Relaxed point defects in GaTe3In2 (P-3m1)

Each is one defect in a periodic cell, named by the atoms that it adds and removes. Nearby atoms may have rearranged, and its site needn't be the most stable one. Unless it was free, the lattice is the bulk crystal's, which may come from another functional.

One In vacancy (Ga14In27Te42, charge -1), relaxed in r2SCAN+rVV10:
83
Lattice="-8.4724 -7.3373 0 2.1181 -11.006 0 2.1181 -3.6687 26.2457" pbc="T T T"
Ga -4.264 -14.682 1.254
Ga -6.353 -11.01 1.266
Ga -2.121 -11 1.275
Ga 2.126 -10.983 1.252
Ga 0.015 -7.354 1.254
Ga -4.238 -7.342 1.265
Ga -2.115 -3.671 1.268
Te -4.225 -12.248 2.443
Te 0.031 -12.219 2.425
Te -6.351 -8.559 2.441
Te -2.093 -8.553 2.448
Te -4.241 -4.892 2.424
Te 0.019 -4.916 2.435
Te -6.344 -15.904 2.482
Te -2.134 -3.673 5.59
Te -6.378 -11.038 5.752
Te -2.1 -11.013 5.752
Te -4.278 -7.29 5.757
Te -4.475 -14.796 6.428
Te 2.124 -10.741 6.427
Te 0.192 -7.478 6.403
In -2.004 -15.854 7.226
In -0.025 -12.355 7.203
In -6.291 -8.653 7.247
In -2.244 -8.575 7.223
In -0.094 -4.808 7.208
In -4.201 -12.126 7.252
In 2.108 -8.546 8.596
In -2.013 -15.866 9.983
In -0.046 -12.314 9.967
In -4.22 -12.087 10.015
In -6.274 -8.62 10.01
In -2.248 -8.589 9.98
In -0.077 -4.778 9.971
Te -4.452 -16.955 10.807
Te -6.374 -13.703 10.782
Te 0.227 -9.639 10.776
Te -2.096 -6.144 11.449
Te -2.147 -13.433 11.466
Te 0.015 -2.395 11.467
Te -4.233 -9.76 11.623
Te -4.24 -19.547 14.728
Te -2.134 -15.919 14.711
Te -4.268 -12.256 14.725
Te -0.006 -12.217 14.717
Te -2.097 -8.579 14.73
Te 2.108 -8.572 14.679
Te 0.007 -4.906 14.714
In -2.119 -13.466 16.131
In 2.12 -13.459 16.136
In -4.233 -9.796 16.133
In -2.113 -6.122 16.139
In -4.254 -17.107 16.157
In -6.368 -13.492 16.159
In 0.029 -9.787 16.166
In -4.239 -17.105 18.937
In -2.115 -13.445 18.914
In 2.119 -13.44 18.919
In -4.231 -9.779 18.915
In 0.014 -9.772 18.946
In -2.111 -6.104 18.923
In 2.118 -6.119 18.939
Te -2.106 -18.339 20.358
Te -4.219 -14.662 20.38
Te 0.008 -14.664 20.362
Te -6.346 -10.999 20.359
Te -2.108 -11.004 20.365
Te 2.133 -11.006 20.384
Te 0.003 -7.327 20.388
Te -4.239 -17.121 23.883
Te 0 -17.124 23.898
Te -2.114 -13.461 23.893
Te 2.109 -13.465 23.885
Te -4.234 -9.786 23.885
Te -0.004 -9.786 23.903
Te 2.12 -6.119 23.897
Ga -2.11 -18.351 25.077
Ga -4.22 -14.683 25.086
Ga 0.012 -14.685 25.096
Ga -6.34 -11.009 25.075
Ga -2.108 -11.02 25.087
Ga 2.135 -11.021 25.075
Ga 0.016 -7.344 25.09

One Ga vacancy (Ga13In28Te42, charge -1), relaxed in r2SCAN+rVV10:
83
Lattice="-8.4724 -7.3373 0 2.1181 -11.006 0 2.1181 -3.6687 26.2457" pbc="T T T"
Ga -4.282 -14.627 1.198
Ga -6.315 -10.986 1.191
Ga -2.144 -11.04 1.178
Ga -4.203 -7.353 1.176
Ga -0.007 -7.286 1.173
Ga -2.152 -3.681 1.16
Te -6.372 -16.073 1.995
Te 0.168 -12.149 1.973
Te -6.477 -8.448 2.022
Te -4.224 -12.218 2.438
Te -2.094 -8.578 2.364
Te -4.246 -4.887 2.356
Te 0.017 -4.865 2.367
Te -4.26 -14.695 5.724
Te -6.354 -10.996 5.722
Te -2.102 -11.023 5.72
Te 2.112 -11.016 5.705
Te -4.247 -7.354 5.714
Te 0.013 -7.351 5.723
Te -2.125 -3.661 5.713
In -2.117 -15.909 7.137
In -4.229 -12.24 7.14
In -2.112 -8.572 7.141
In 0.002 -4.894 7.136
In -6.355 -15.929 7.17
In 0.018 -12.236 7.167
In -6.361 -8.555 7.161
In -2.112 -15.887 9.923
In -4.226 -12.218 9.924
In -2.107 -8.552 9.928
In -6.35 -8.542 9.945
In 0.008 -4.874 9.92
In 0.011 -12.215 9.95
In 2.128 -8.561 9.951
Te -4.21 -17.105 11.392
Te -6.341 -13.439 11.366
Te -2.108 -13.446 11.376
Te -4.219 -9.778 11.373
Te 0.008 -9.77 11.394
Te -2.101 -6.103 11.364
Te 0.018 -2.443 11.387
Te -4.252 -19.568 14.837
Te -4.244 -12.246 14.835
Te -0.023 -4.909 14.84
Te -2.134 -15.91 14.866
Te -0.02 -12.239 14.857
Te -2.126 -8.566 14.855
Te 2.107 -8.579 14.864
In -4.241 -17.141 16.311
In -6.361 -13.456 16.279
In -2.129 -13.463 16.304
In 2.116 -13.469 16.279
In -4.247 -9.799 16.274
In -0.01 -9.797 16.306
In -2.124 -6.125 16.306
In -4.239 -17.119 19.096
In 2.126 -13.457 19.06
In -2.128 -13.442 19.089
In -4.256 -9.777 19.056
In -0.006 -9.772 19.09
In -2.118 -6.103 19.091
In 2.12 -6.086 19.058
Te -2.109 -18.354 20.513
Te -4.251 -14.662 20.51
Te 0.014 -14.657 20.509
Te -6.349 -10.998 20.518
Te -2.135 -10.989 20.503
Te 2.116 -11.021 20.505
Te 0.026 -7.316 20.505
Te -4.246 -17.146 23.822
Te 0.01 -17.119 23.833
Te -2.141 -13.434 23.827
Te -0.01 -9.788 23.758
Te 2.244 -13.553 24.171
Te -4.4 -9.861 24.21
Te 2.143 -5.939 24.191
Ga -2.078 -18.334 25.025
Ga -4.226 -14.725 25.02
Ga -0.03 -14.653 25.011
Ga -2.094 -10.969 25.008
Ga 2.084 -11.017 25
Ga 0.051 -7.377 24.986
Ga 4.228 -14.673 26.222

One Te vacancy (Ga14In28Te41, charge -2), relaxed in r2SCAN+rVV10:
83
Lattice="-8.4724 -7.3373 0 2.1181 -11.006 0 2.1181 -3.6687 26.2457" pbc="T T T"
Ga -4.243 -14.67 1.184
Ga -6.361 -10.995 1.179
Ga -2.139 -10.995 1.194
Ga 2.11 -10.994 1.185
Ga -4.246 -7.328 1.179
Ga -0.007 -7.333 1.18
Ga -2.13 -3.662 1.178
Te -6.345 -15.888 2.382
Te -4.241 -12.229 2.377
Te 0 -12.226 2.369
Te -6.345 -8.554 2.375
Te -2.117 -8.548 2.376
Te -4.225 -4.889 2.378
Te 0.006 -4.88 2.366
Te -4.236 -14.681 5.808
Te -6.366 -11.023 5.848
Te -2.129 -11.016 5.834
Te 2.111 -11.037 5.82
Te -4.254 -7.359 5.841
Te -0.024 -7.346 5.815
Te -2.134 -3.684 5.82
In -6.356 -15.911 7.228
In -2.125 -15.912 7.275
In -4.235 -12.252 7.28
In -0.003 -12.248 7.274
In -6.364 -8.579 7.297
In -2.121 -8.574 7.282
In -0.016 -4.909 7.28
In 2.112 -8.545 10.002
In -2.129 -15.88 10.064
In -4.234 -12.217 10.064
In -0.002 -12.22 10.061
In -6.372 -8.566 10.082
In -2.125 -8.548 10.063
In -0.032 -4.881 10.066
Te -4.261 -17.1 11.475
Te -6.362 -13.459 11.464
Te -2.113 -13.437 11.503
Te -4.229 -9.779 11.5
Te 0.024 -9.758 11.47
Te -2.137 -6.114 11.503
Te -0.015 -2.443 11.51
Te -6.287 -8.624 14.781
Te -0.19 -4.849 14.823
Te -2.308 -15.875 14.876
Te -4.478 -12.473 14.931
Te 0.076 -11.973 14.94
Te -2.057 -8.731 14.909
In -4.79 -17.05 16.058
In 0.672 -9.264 16.138
In -2.099 -13.39 16.215
In 2.15 -13.406 16.228
In -4.271 -9.936 16.244
In 1.711 -6.545 16.17
In -2.299 -6.214 16.18
In -4.134 -17.156 18.884
In 0.21 -9.722 18.896
In -2.096 -13.447 18.994
In 2.205 -13.398 19.019
In -4.2 -9.782 19.024
In -2.082 -6.188 18.977
In 2.138 -6.14 18.954
Te -1.964 -10.958 20.324
Te -4.185 -14.678 20.434
Te 0.061 -14.699 20.358
Te -2.046 -18.371 20.496
Te -6.298 -11.032 20.453
Te 2.217 -10.998 20.504
Te 0.033 -7.332 20.494
Te -4.236 -17.115 23.832
Te -0.005 -17.104 23.83
Te 2.104 -13.456 23.826
Te -2.121 -13.446 23.817
Te -4.237 -9.775 23.821
Te -0.006 -9.774 23.827
Te 2.121 -6.114 23.833
Ga -2.102 -18.339 25.005
Ga -4.219 -14.67 25.004
Ga 0.003 -14.672 25.018
Ga -6.345 -11 25.004
Ga -2.108 -11.004 25
Ga 2.124 -11.008 25
Ga 0.01 -7.334 25.002

One Te vacancy (Ga14In28Te41, charge -1, atomic moments summing to 0.6 μB), relaxed in r2SCAN+rVV10:
83
Lattice="-8.4724 -7.3373 0 2.1181 -11.006 0 2.1181 -3.6687 26.2457" pbc="T T T"
Ga -4.245 -14.664 1.192
Ga -6.359 -10.993 1.184
Ga -2.13 -10.992 1.191
Ga 2.114 -10.994 1.19
Ga -4.245 -7.325 1.186
Ga -0.007 -7.327 1.186
Ga -2.127 -3.661 1.182
Te -6.349 -15.89 2.379
Te -4.232 -12.222 2.376
Te 0.007 -12.225 2.368
Te -6.344 -8.554 2.378
Te -2.114 -8.548 2.373
Te -4.227 -4.885 2.376
Te 0.008 -4.882 2.371
Te -4.234 -14.679 5.821
Te -2.13 -11.015 5.846
Te 2.108 -11.034 5.828
Te -0.026 -7.345 5.822
Te -2.132 -3.682 5.837
Te -6.37 -11.023 5.852
Te -4.254 -7.35 5.853
In -6.358 -15.908 7.228
In -2.125 -15.907 7.285
In -4.24 -12.247 7.285
In -0.004 -12.243 7.28
In -6.365 -8.578 7.296
In -2.123 -8.571 7.284
In -0.014 -4.91 7.286
In 2.112 -8.551 10
In -2.127 -15.88 10.07
In -4.237 -12.223 10.066
In -0.001 -12.219 10.062
In -6.37 -8.567 10.078
In -2.128 -8.552 10.064
In -0.028 -4.888 10.07
Te -4.26 -17.103 11.474
Te -6.36 -13.469 11.468
Te -2.111 -13.434 11.503
Te -4.233 -9.783 11.5
Te 0.025 -9.76 11.47
Te -2.135 -6.118 11.506
Te -0.012 -2.446 11.507
Te -4.197 -19.573 14.804
Te -0.094 -4.927 14.826
Te -2.275 -15.859 14.865
Te -4.444 -12.445 14.883
Te 0.119 -12.014 14.916
Te -2.018 -8.714 14.896
In -4.695 -17.004 16.106
In 0.612 -9.342 16.145
In 2.17 -13.467 16.234
In -2.084 -13.359 16.195
In -4.256 -9.909 16.221
In 1.853 -6.575 16.174
In -2.257 -6.193 16.178
In -4.238 -17.118 18.926
In 0.145 -9.723 18.909
In -2.099 -13.431 18.968
In 2.171 -13.423 19.016
In -4.217 -9.8 18.994
In -2.096 -6.155 18.963
In 2.108 -6.159 18.959
Te -2.006 -10.961 20.336
Te -2.111 -18.352 20.399
Te -4.197 -14.661 20.413
Te 0.026 -14.691 20.37
Te -6.314 -11.047 20.421
Te 2.169 -11.007 20.487
Te 0.001 -7.328 20.481
Te -4.239 -17.116 23.837
Te -0.01 -17.11 23.83
Te 2.11 -13.457 23.833
Te -2.118 -13.445 23.817
Te -4.238 -9.778 23.833
Te -0.002 -9.776 23.834
Te 2.12 -6.112 23.833
Ga -2.106 -18.341 25.014
Ga -4.218 -14.67 25.008
Ga 0.004 -14.672 25.016
Ga -6.344 -11.007 25.012
Ga -2.105 -11.008 25.008
Ga 2.126 -11.01 25.009
Ga 0.009 -7.332 25.006

One interstitial In atom (Ga14In29Te42, charge -1), loosely relaxed in r2SCAN+rVV10:
85
Lattice="-8.4724 -7.3373 0 2.1181 -11.006 0 2.1181 -3.6687 26.2457" pbc="T T T"
Ga -6.211 -11.335 1.025
Ga -4.057 -7.439 1.032
Ga -0.056 -7.18 1.027
Ga -4.191 -14.626 1.109
Ga -2.066 -10.984 1.142
Ga -2.147 -3.61 1.129
Ga -6.261 -18.185 1.579
Te -6.053 -8.887 1.995
Te -4.089 -12.262 2.341
Te -1.972 -8.526 2.31
Te -4.251 -5.003 2.254
Te -0.021 -4.799 2.256
Te -6.405 -15.244 2.43
Te -0.065 -12.239 2.377
In -4.609 -17.412 3.801
Te -4.316 -14.701 5.829
Te -6.436 -11.048 5.808
Te -2.215 -11.044 5.82
Te -4.307 -7.416 5.839
Te -0.078 -7.378 5.828
Te -2.209 -3.71 5.817
Te 1.942 -11.092 6.033
In -0.077 -4.919 7.248
In -2.194 -15.952 7.25
In -4.313 -12.255 7.285
In -6.404 -8.653 7.306
In -2.159 -8.613 7.298
In 2.035 -8.547 7.303
In -0.234 -12.342 7.366
In -2.176 -15.902 10.036
In -0.069 -4.903 10.031
In -0.119 -12.273 10.134
In -4.294 -12.226 10.075
In -6.408 -8.586 10.078
In -2.173 -8.585 10.081
In 2.05 -8.557 10.077
Te -4.286 -17.134 11.475
Te -6.424 -13.447 11.497
Te -4.289 -9.791 11.533
Te -0.043 -9.808 11.52
Te -2.173 -6.12 11.483
Te -0.06 -2.47 11.492
Te -2.223 -13.502 11.557
Te -4.265 -19.566 14.807
Te -2.144 -15.907 14.822
Te -4.256 -12.23 14.816
Te -0.029 -12.238 14.823
Te -2.141 -8.556 14.807
Te 2.1 -8.566 14.811
Te -0.021 -4.893 14.799
In -6.374 -13.456 16.237
In 2.106 -13.463 16.245
In -4.255 -9.781 16.238
In -0.019 -9.784 16.242
In -2.125 -6.114 16.246
In -4.253 -17.131 16.256
In -2.139 -13.463 16.257
In -4.237 -17.107 19.03
In -2.123 -13.436 19.031
In 2.12 -13.45 19.018
In -4.247 -9.766 19.011
In -0.009 -9.758 19.017
In -2.109 -6.091 19.018
In 2.116 -6.089 19.01
Te -2.099 -18.332 20.438
Te -4.243 -14.656 20.447
Te 0.006 -14.656 20.449
Te -2.122 -10.983 20.441
Te 2.113 -11 20.43
Te 0.015 -7.312 20.446
Te -6.345 -10.993 20.453
Te -4.197 -17.215 23.635
Te -2.098 -13.47 23.748
Te 0.054 -9.736 23.67
Te 0.006 -17.088 23.752
Te 2.163 -13.474 23.832
Te -4.212 -9.806 23.86
Te 2.166 -6.066 23.945
Ga -2.073 -18.347 24.931
Ga -4.179 -14.798 24.873
Ga -2.01 -10.996 24.875
Ga 2.149 -10.99 24.862
Ga 0.006 -7.332 24.947
Ga 0.03 -14.654 24.965
Ga -6.297 -10.951 25.309

One interstitial Ga atom (Ga15In28Te42, charge -1), loosely relaxed in r2SCAN+rVV10:
85
Lattice="-8.4724 -7.3373 0 2.1181 -11.006 0 2.1181 -3.6687 26.2457" pbc="T T T"
Ga -6.229 -11.271 1.097
Ga -4.07 -7.443 1.121
Ga -0.02 -7.185 1.089
Ga -4.177 -14.638 1.162
Ga -2.075 -10.972 1.186
Ga -2.181 -3.645 1.193
Ga -6.26 -18.224 1.697
Te -5.986 -8.89 2.208
Te -4.268 -5.017 2.339
Te -0.023 -4.793 2.309
Te -4.099 -12.259 2.362
Te -0.1 -12.262 2.423
Te -1.947 -8.52 2.351
Te -6.375 -15.229 2.509
Ga -4.759 -17.416 3.706
Te -4.328 -7.392 5.743
Te -4.303 -14.71 5.771
Te -6.439 -11.067 5.776
Te -2.22 -11.038 5.773
Te -0.086 -7.367 5.793
Te -2.199 -3.72 5.778
Te 1.973 -11.068 5.891
In -2.195 -15.962 7.197
In -6.427 -15.892 7.227
In -4.308 -12.275 7.229
In -6.406 -8.635 7.213
In -2.202 -8.593 7.217
In -0.079 -4.922 7.225
In -0.191 -12.317 7.264
In -2.179 -15.915 9.978
In -0.097 -12.26 10.036
In -4.301 -12.237 10.011
In -6.416 -8.574 9.991
In -2.19 -8.576 9.998
In 2.052 -8.563 10.002
In -0.071 -4.907 10.002
Te -4.292 -17.135 11.422
Te -6.419 -13.462 11.446
Te -0.056 -9.797 11.434
Te -2.182 -6.131 11.439
Te -0.057 -2.455 11.431
Te -2.199 -13.495 11.465
Te -4.302 -9.793 11.451
Te -4.259 -19.568 14.805
Te -2.142 -15.908 14.819
Te -4.253 -12.235 14.808
Te -0.027 -12.238 14.819
Te -2.135 -8.561 14.809
Te 2.101 -8.572 14.813
Te -0.02 -4.893 14.799
In -6.37 -13.458 16.236
In 2.109 -13.461 16.244
In -4.25 -9.788 16.236
In -2.125 -6.116 16.246
In -4.25 -17.133 16.258
In -2.136 -13.463 16.256
In -0.014 -9.789 16.25
In -4.239 -17.109 19.034
In -2.123 -13.435 19.032
In 2.121 -13.444 19.019
In -4.245 -9.768 19.01
In -0.007 -9.761 19.027
In -2.109 -6.093 19.022
In 2.115 -6.09 19.01
Te -2.1 -18.335 20.443
Te -4.244 -14.656 20.449
Te -2.123 -10.985 20.448
Te 2.115 -11 20.445
Te 0.008 -14.655 20.451
Te -6.345 -10.993 20.453
Te 0.017 -7.313 20.453
Te -4.187 -17.179 23.711
Te 0.044 -9.753 23.746
Te 0.015 -17.089 23.795
Te -2.093 -13.459 23.787
Te 2.194 -13.484 23.905
Te -4.22 -9.814 23.925
Te 2.154 -6.055 24.005
Ga -4.176 -14.759 24.94
Ga 2.165 -10.993 24.923
Ga -2.062 -18.347 24.985
Ga 0.035 -14.653 25.009
Ga -2.023 -11.007 24.958
Ga 0.002 -7.34 25.01
Ga -6.282 -10.963 25.41

One interstitial Te atom (Ga14In28Te43, charge +2), relaxed in r2SCAN+rVV10:
85
Lattice="-8.4724 -7.3373 0 2.1181 -11.006 0 2.1181 -3.6687 26.2457" pbc="T T T"
Ga -4.229 -14.662 1.212
Ga -6.337 -10.992 1.204
Ga -2.105 -10.987 1.203
Ga 2.131 -10.987 1.226
Ga -4.225 -7.327 1.204
Ga 0.016 -7.33 1.188
Ga -2.105 -3.66 1.208
Te -6.335 -15.877 2.375
Te -4.206 -12.216 2.357
Te 0.02 -12.222 2.362
Te -6.321 -8.554 2.37
Te -2.087 -8.543 2.355
Te -4.209 -4.885 2.363
Te 0.035 -4.892 2.35
Te -4.002 -14.498 5.625
Te -1.934 -10.854 5.638
Te 2.349 -10.844 5.632
Te -3.994 -7.175 5.602
Te -1.833 -3.498 5.553
Te -6.105 -10.872 5.661
Te 0.206 -7.175 5.685
In -6.099 -15.737 7.029
In -1.825 -15.709 6.965
In 0.215 -12.079 6.988
In -6.102 -8.401 7.013
In -4.001 -12.097 7.118
In -1.911 -8.423 7.06
In 0.23 -4.697 7.057
In -1.752 -15.634 9.718
In 0.17 -12.069 9.749
In -6.005 -15.688 9.783
In -6.004 -8.327 9.768
In -3.973 -12.064 9.898
In -1.992 -8.347 9.855
In 0.278 -4.872 9.85
Te -3.821 -16.865 11.134
Te 0.279 -2.218 11.134
Te 0.29 -9.59 11.158
Te -6.078 -13.317 11.342
Te -1.829 -13.272 11.317
Te -4.024 -9.619 11.345
Te -1.877 -5.919 11.307
Te 2.123 -11.004 13.125
Te -2.406 -16.087 14.928
Te -4.472 -12.428 14.924
Te -2.325 -8.725 14.899
Te -0.277 -5.033 14.901
Te -4.521 -19.769 15.087
Te -0.409 -12.489 15.101
Te 1.842 -8.791 15.119
In -4.357 -10.003 16.384
In -2.379 -6.284 16.353
In 1.845 -6.134 16.385
In -4.403 -17.292 16.499
In -2.48 -13.719 16.513
In 1.772 -13.668 16.461
In -0.352 -10.026 16.474
In -2.353 -6.246 19.133
In 1.864 -13.614 19.216
In -4.444 -9.92 19.18
In -0.251 -9.944 19.23
In 1.89 -6.31 19.178
In -4.45 -17.279 19.259
In -2.408 -13.642 19.265
Te -2.3 -18.498 20.611
Te -0.237 -14.85 20.621
Te -6.56 -11.171 20.553
Te -2.361 -11.171 20.636
Te 1.889 -11.171 20.616
Te -0.243 -7.473 20.581
Te -4.519 -14.85 20.68
Te -4.256 -17.135 23.871
Te -0.031 -17.136 23.881
Te -2.14 -13.463 23.876
Te 2.1 -13.479 23.867
Te -4.27 -9.799 23.893
Te -0.029 -9.792 23.876
Te 2.09 -6.12 23.893
Ga -2.132 -18.361 25.042
Ga -4.244 -14.691 25.031
Ga -0.007 -14.692 25.033
Ga -2.13 -11.02 25.035
Ga 2.108 -11.029 25.017
Ga -0.014 -7.353 25.036
Ga -6.369 -11.022 25.056

One interstitial Te atom (Ga14In28Te43, charge -2), relaxed in r2SCAN+rVV10:
85
Lattice="-8.4724 -7.3373 0 2.1181 -11.006 0 2.1181 -3.6687 26.2457" pbc="T T T"
Ga -4.242 -14.66 1.202
Ga -6.361 -11.007 1.196
Ga -2.139 -11.004 1.2
Ga 2.105 -10.995 1.189
Ga -4.246 -7.332 1.198
Ga -0.004 -7.339 1.214
Ga -2.121 -3.658 1.204
Te -6.358 -8.561 2.347
Te -6.334 -15.899 2.362
Te -4.235 -12.225 2.372
Te 0.002 -12.216 2.354
Te -2.124 -8.565 2.359
Te -4.226 -4.884 2.357
Te 0.01 -4.889 2.361
Te -0.027 -7.437 5.472
Te -4.339 -7.314 5.471
Te -2.074 -3.615 5.467
Te -4.302 -14.663 5.608
Te -2.153 -11.053 5.609
Te -6.346 -11.007 5.582
Te 2.081 -11.014 5.621
In -2.057 -15.865 6.895
In -2.223 -8.523 6.911
In -0.021 -4.99 6.885
In -6.407 -15.906 7.039
In -0.017 -12.261 7.047
In -6.364 -8.56 7.021
In -4.264 -12.238 7.069
In -0.025 -4.873 9.636
In -2.122 -15.912 9.651
In -2.137 -8.524 9.666
In -4.258 -12.208 9.843
In -0.026 -12.233 9.817
In -6.369 -8.546 9.792
In 2.079 -8.541 9.807
Te -2.115 -6.085 11.123
Te -4.198 -17.069 11.169
Te -2.133 -13.488 11.2
Te -6.408 -13.431 11.201
Te -4.23 -9.73 11.207
Te -0.091 -9.743 11.188
Te -0.001 -2.516 11.176
Te 2.12 -11.015 13.123
Te -2.104 -15.871 15.036
Te -2.123 -8.618 15.036
Te 0.051 -4.918 15.032
Te -4.239 -12.263 15.115
Te -0.036 -12.292 15.078
Te -6.262 -8.61 15.062
Te 2.123 -8.498 15.057
In -4.209 -17.123 16.427
In 2.16 -13.485 16.442
In 0.018 -9.805 16.444
In -2.096 -6.137 16.399
In -6.332 -13.476 16.596
In -2.12 -13.449 16.585
In -4.212 -9.825 16.579
In -4.216 -17.097 19.198
In 2.173 -13.45 19.211
In 0.012 -9.792 19.216
In -2.088 -6.107 19.173
In -2.178 -13.491 19.341
In -4.127 -9.824 19.334
In 2.143 -6.018 19.349
Te -2.079 -18.299 20.638
Te 0.061 -14.689 20.639
Te 2.155 -11.002 20.625
Te -0.004 -7.345 20.651
Te -4.279 -14.734 20.771
Te -2.011 -11.038 20.771
Te -6.321 -10.913 20.774
Te -4.237 -17.136 23.882
Te 0.001 -17.12 23.874
Te -2.126 -13.457 23.884
Te 2.099 -13.449 23.882
Te -4.227 -9.774 23.892
Te 0.014 -9.778 23.895
Te 2.115 -6.116 23.883
Ga -2.097 -18.338 25.046
Ga -4.228 -14.688 25.038
Ga 0.004 -14.683 25.044
Ga -6.348 -11.005 25.031
Ga -2.099 -11.009 25.041
Ga 0.012 -7.335 25.047
Ga 2.134 -11.015 25.056

One interstitial Te atom (Ga14In28Te43, charge -1, atomic moments summing to 0.6 μB), relaxed in r2SCAN+rVV10:
85
Lattice="-8.4724 -7.3373 0 2.1181 -11.006 0 2.1181 -3.6687 26.2457" pbc="T T T"
Ga -4.245 -14.664 1.2
Ga -6.36 -11.009 1.199
Ga -2.136 -11.006 1.204
Ga 2.106 -10.999 1.199
Ga -4.247 -7.333 1.2
Ga -0.008 -7.342 1.207
Ga -2.126 -3.664 1.204
Te -6.34 -15.899 2.364
Te -4.233 -12.231 2.374
Te 0.002 -12.224 2.361
Te -6.353 -8.563 2.357
Te -2.122 -8.566 2.361
Te -4.234 -4.888 2.362
Te 0.006 -4.896 2.362
Te -0.028 -7.473 5.518
Te -4.324 -7.343 5.54
Te -2.124 -3.68 5.534
Te -2.171 -11.064 5.63
Te -6.358 -11.048 5.583
Te 2.079 -11.04 5.64
Te -4.297 -14.699 5.654
In -0.022 -5.021 6.897
In -2.1 -15.913 6.985
In -0.033 -12.286 7.041
In -6.375 -8.611 7.022
In -2.207 -8.56 6.976
In -6.407 -15.94 7.077
In -4.274 -12.257 7.085
In -0.009 -4.995 9.647
In -2.209 -8.558 9.738
In -2.065 -15.941 9.755
In -0.055 -12.304 9.806
In -6.387 -8.625 9.788
In 2.062 -8.59 9.849
In -4.268 -12.249 9.861
Te -0.026 -2.616 11.128
Te -4.212 -17.153 11.188
Te -6.399 -13.485 11.249
Te -0.127 -9.812 11.183
Te -2.086 -6.137 11.219
Te -2.152 -13.516 11.258
Te -4.274 -9.786 11.264
Te 2.12 -11.015 13.123
Te -2.082 -15.845 14.984
Te -4.262 -12.21 15.022
Te -2.08 -8.558 14.975
Te 0.045 -4.869 14.997
Te -4.105 -19.548 15.065
Te -0.022 -12.202 15.058
Te 2.151 -8.396 15.104
In -4.182 -17.052 16.436
In 2.178 -13.431 16.398
In 0.035 -9.719 16.447
In -2.087 -6.1 16.386
In -2.166 -13.419 16.484
In -4.139 -9.791 16.506
In -6.338 -13.357 16.587
In -4.202 -17.067 19.202
In 2.172 -13.409 19.169
In 0.022 -9.739 19.215
In -2.082 -6.088 19.163
In -2.137 -13.438 19.254
In -4.144 -9.782 19.267
In 2.145 -5.989 19.336
Te -2.069 -18.288 20.619
Te 0.059 -14.647 20.586
Te 2.158 -10.971 20.607
Te -4.231 -14.665 20.707
Te -2.028 -11.002 20.703
Te -6.322 -10.874 20.72
Te 0.009 -7.301 20.651
Te -4.239 -17.132 23.873
Te -0.002 -17.118 23.871
Te -2.119 -13.456 23.879
Te 2.104 -13.453 23.878
Te -4.231 -9.779 23.887
Te 0.007 -9.78 23.883
Te 2.118 -6.113 23.882
Ga -2.102 -18.341 25.04
Ga -4.223 -14.687 25.037
Ga 0.008 -14.683 25.044
Ga -6.345 -11.006 25.038
Ga -2.099 -11.012 25.04
Ga 2.131 -11.015 25.046
Ga 0.011 -7.339 25.042

In in place of one Te atom (Ga14In29Te41, charge +1), relaxed in r2SCAN+rVV10:
84
Lattice="-8.4724 -7.3373 0 2.1181 -11.006 0 2.1181 -3.6687 26.2457" pbc="T T T"
Ga -4.246 -14.673 1.227
Ga -6.359 -11.002 1.208
Ga -2.129 -10.998 1.201
Ga 2.109 -11.001 1.208
Ga -4.241 -7.334 1.204
Ga -0.006 -7.333 1.218
Ga -2.123 -3.667 1.206
Te -6.352 -15.903 2.404
Te -4.226 -12.222 2.391
Te 0.001 -12.229 2.379
Te -6.344 -8.558 2.385
Te -2.114 -8.563 2.391
Te -4.22 -4.897 2.394
Te 0.01 -4.886 2.392
Te -4.205 -14.668 5.81
Te 2.127 -11.047 5.824
Te -0.032 -7.338 5.825
Te -6.354 -11.031 5.873
Te -2.126 -11.031 5.911
Te -4.226 -7.362 5.888
Te -2.092 -3.669 5.905
In -6.342 -15.905 7.161
In -2.114 -15.905 7.278
In -4.253 -12.271 7.316
In 0.029 -12.216 7.316
In -6.352 -8.58 7.296
In -2.09 -8.58 7.313
In 0.028 -4.927 7.319
In 2.156 -8.562 9.925
In -2.068 -15.855 10.056
In -4.204 -12.255 10.105
In 0.065 -12.235 10.106
In -6.337 -8.616 10.075
In -2.102 -8.556 10.103
In -0.002 -4.923 10.115
Te -4.215 -17.114 11.426
Te -6.328 -13.555 11.527
Te -2.061 -13.433 11.531
Te -4.203 -9.814 11.523
Te 0.116 -9.736 11.516
Te -2.123 -6.126 11.533
Te 0.04 -2.476 11.55
In 2.184 -8.67 13.944
Te -1.973 -15.74 14.752
Te -2.255 -8.678 14.81
Te -6.273 -8.596 14.786
Te -0.054 -4.893 14.796
Te -4.5 -12.575 14.925
Te 0.135 -11.843 14.924
In -4.306 -16.947 15.899
In 2.147 -13.406 16.189
In -2.049 -13.3 16.193
In -2.171 -6.174 16.197
In -4.32 -10.013 16.252
In 0.123 -9.211 16.268
In 1.71 -6.539 16.318
In -4.283 -17.063 18.754
In 2.128 -13.459 18.964
In -2.078 -13.391 18.971
In -4.255 -9.866 19.02
In -0.043 -9.704 19.026
In -2.089 -6.134 18.981
In 2.029 -6.142 19.081
Te -2.198 -18.328 20.253
Te -4.205 -14.694 20.317
Te 2.157 -10.956 20.299
Te 0.01 -14.675 20.387
Te -6.386 -11.017 20.465
Te -2.104 -10.997 20.469
Te -0.064 -7.325 20.573
Te -4.247 -17.123 23.844
Te -2.139 -13.451 23.834
Te 2.102 -13.441 23.848
Te -0.03 -17.122 23.86
Te -4.252 -9.772 23.856
Te -0.002 -9.786 23.858
Te 2.112 -6.117 23.857
Ga -2.126 -18.343 25.045
Ga -4.229 -14.683 25.027
Ga -0.004 -14.673 25.018
Ga -6.356 -11.006 25.023
Ga -2.116 -11.012 25.018
Ga 2.129 -11.006 25.037
Ga -0.001 -7.34 25.025
